Relaxed point defects in TcAlN2 (P-4m2)

Each is one defect in a periodic cell, named by the atoms that it adds and removes. Nearby atoms may have rearranged, and its site needn't be the most stable one. Unless it was free, the lattice is the bulk crystal's, which may come from another functional.

One Al vacancy (Al15N32Tc16), relaxed in r2SCAN:
63
Lattice="5.8633 5.8633 -5.1296 5.8633 -5.8633 -5.1296 -5.8633 -5.8633 -5.1296" pbc="T T T"
Al 4.461 -4.397 -12.928
N 4.358 -5.837 -11.76
N 4.358 -2.958 -11.76
N 7.329 -2.838 -11.29
Tc 0.039 -5.824 -10.259
Tc 2.892 -5.824 -10.259
Tc 5.714 -5.846 -10.314
Tc 0.039 -2.971 -10.259
Tc 2.892 -2.971 -10.259
Tc 5.714 -2.949 -10.315
Tc 5.856 -0.007 -10.259
Tc 8.802 -0.007 -10.259
Tc 0.017 -8.646 -10.204
Tc 2.914 -8.645 -10.204
Tc 0.018 -0.15 -10.204
Tc 2.914 -0.149 -10.204
N -0.094 -10.261 -9.228
N 0.026 -7.289 -8.759
N 2.905 -7.29 -8.759
N -0.008 -4.398 -8.804
N 2.94 -4.397 -8.804
N 5.855 -4.397 -8.845
N 0.026 -1.505 -8.759
N 2.905 -1.506 -8.759
N 5.862 -1.5 -8.845
N 8.797 -1.501 -8.845
N 5.867 1.466 -8.832
N 8.792 1.466 -8.832
Al 4.334 1.466 -7.798
Al -1.491 -7.304 -7.694
Al -1.478 -4.398 -7.672
Al 1.466 -4.397 -7.687
Al 4.41 -4.397 -7.672
Al -1.491 -1.491 -7.694
Al 4.422 -1.491 -7.694
Al 7.329 -1.478 -7.717
Al 7.329 1.466 -7.702
Al 1.466 -7.393 -7.591
Al 1.466 -1.402 -7.591
N 1.466 -5.86 -6.557
N 1.466 -2.935 -6.557
N 4.437 0.026 -6.63
N 7.329 -0.008 -6.585
N 4.437 2.905 -6.63
N 7.329 2.94 -6.585
N -1.5 -5.865 -6.544
N 4.432 -5.865 -6.544
N -1.501 -2.93 -6.544
N 4.432 -2.93 -6.544
N 7.329 -2.924 -6.544
N 1.466 -0.094 -6.16
Tc 3.081 0.017 -5.185
Tc 3.081 2.914 -5.185
Tc -0.007 -2.924 -5.13
Tc 2.939 -2.924 -5.13
N -2.838 -4.397 -4.099
N -0.002 -1.431 -3.715
N 2.933 -1.431 -3.715
N 2.94 1.466 -3.715
Al 1.466 -1.454 -2.588
Al -1.441 -1.441 -2.565
Al 1.466 1.466 -2.565
N 1.466 -0.008 -1.414
